Relaxed crystal structures

UNSe (P4/nmm), relaxed in r2SCAN+rVV10:
{"group": "P4/nmm", "origin": 2, "cell": {"a": 3.808, "c": 7.072}, "sites": [["U", "2c", 0.25, 0.25, 0.1712], ["N", "2a", 0.75, 0.25, 0], ["Se", "2c", 0.25, 0.25, 0.6324]]}

PaNS (P4/nmm), no spin, relaxed in r2SCAN+rVV10:
{"group": "P4/nmm", "origin": 2, "cell": {"a": 3.829, "c": 6.645}, "sites": [["Pa", "2c", 0.25, 0.25, 0.1861], ["N", "2a", 0.75, 0.25, 0], ["S", "2c", 0.25, 0.25, 0.6313]]}

PaON (F-43m), relaxed in r2SCAN+rVV10:
{"group": "F-43m", "cell": {"a": 5.388}, "sites": [["Pa", "4a", 0, 0, 0], ["N", "4c", 0.25, 0.25, 0.25], ["O", "4d", 0.75, 0.75, 0.75]]}

UPSe (P4/nmm), relaxed in r2SCAN+rVV10:
{"group": "P4/nmm", "origin": 2, "cell": {"a": 3.883, "c": 8.533}, "sites": [["U", "2c", 0.25, 0.25, 0.2561], ["P", "2a", 0.75, 0.25, 0], ["Se", "2c", 0.25, 0.25, 0.6289]]}

PaNS (P213), no spin, relaxed in r2SCAN+rVV10:
{"group": "P2_13", "cell": {"a": 6.023}, "sites": [["Pa", "4a", 0.0684, 0.0684, 0.0684], ["S", "4a", 0.3319, 0.3319, 0.3319], ["N", "4a", 0.6528, 0.6528, 0.6528]]}

ZrOS (P213), no spin, relaxed in r2SCAN+rVV10:
{"group": "P2_13", "cell": {"a": 5.706}, "sites": [["Zr", "4a", 0.071, 0.071, 0.071], ["S", "4a", 0.333, 0.333, 0.333], ["O", "4a", 0.6552, 0.6552, 0.6552]]}

PaPS (P4/nmm), relaxed in r2SCAN+rVV10:
{"group": "P4/nmm", "origin": 2, "cell": {"a": 3.819, "c": 7.946}, "sites": [["Pa", "2c", 0.25, 0.25, 0.2709], ["P", "2a", 0.75, 0.25, 0], ["S", "2c", 0.25, 0.25, 0.6364]]}

CmPS (Pnma), relaxed in r2SCAN+rVV10:
{"group": "Pnma", "cell": {"a": 16.946, "b": 3.729, "c": 3.872}, "sites": [["Cm", "4c", 0.1413, 0.25, 0.7168], ["P", "4c", 0.003, 0.25, 0.1846], ["S", "4c", 0.3132, 0.25, 0.7199]]}

UPS (I4/mmm), relaxed in r2SCAN+rVV10:
{"group": "I4/mmm", "cell": {"a": 3.807, "c": 16.281}, "sites": [["U", "4e", 0, 0, 0.1335], ["P", "4c", 0, 0.5, 0], ["S", "4e", 0, 0, 0.3134]]}

PaPS (I4/mmm), relaxed in r2SCAN+rVV10:
{"group": "I4/mmm", "cell": {"a": 3.84, "c": 15.627}, "sites": [["Pa", "4e", 0, 0, 0.1304], ["P", "4c", 0, 0.5, 0], ["S", "4e", 0, 0, 0.3155]]}

PaPS (Cmmm), no spin, relaxed in r2SCAN+rVV10:
{"group": "Cmmm", "cell": {"a": 5.44, "b": 15.599, "c": 5.44}, "sites": [["Pa", "4i", 0, 0.1297, 0], ["Pa", "4j", 0, 0.6307, 0.5], ["P", "8o", 0.27, 0, 0.2319], ["S", "4i", 0, 0.3129, 0], ["S", "4j", 0, 0.8179, 0.5]]}

PaON (Pnma), no spin, relaxed in r2SCAN+rVV10:
{"group": "Pnma", "cell": {"a": 6.001, "b": 3.616, "c": 6.872}, "sites": [["Pa", "4c", 0.2634, 0.25, 0.0962], ["O", "4c", 0.3674, 0.25, 0.4282], ["N", "4c", 0.0095, 0.75, 0.3464]]}

PaPS (I4/mmm), relaxed in r2SCAN:
{"group": "I4/mmm", "cell": {"a": 3.86, "c": 15.659}, "sites": [["Pa", "4e", 0, 0, 0.1296], ["P", "4c", 0, 0.5, 0], ["S", "4e", 0, 0, 0.3152]]}
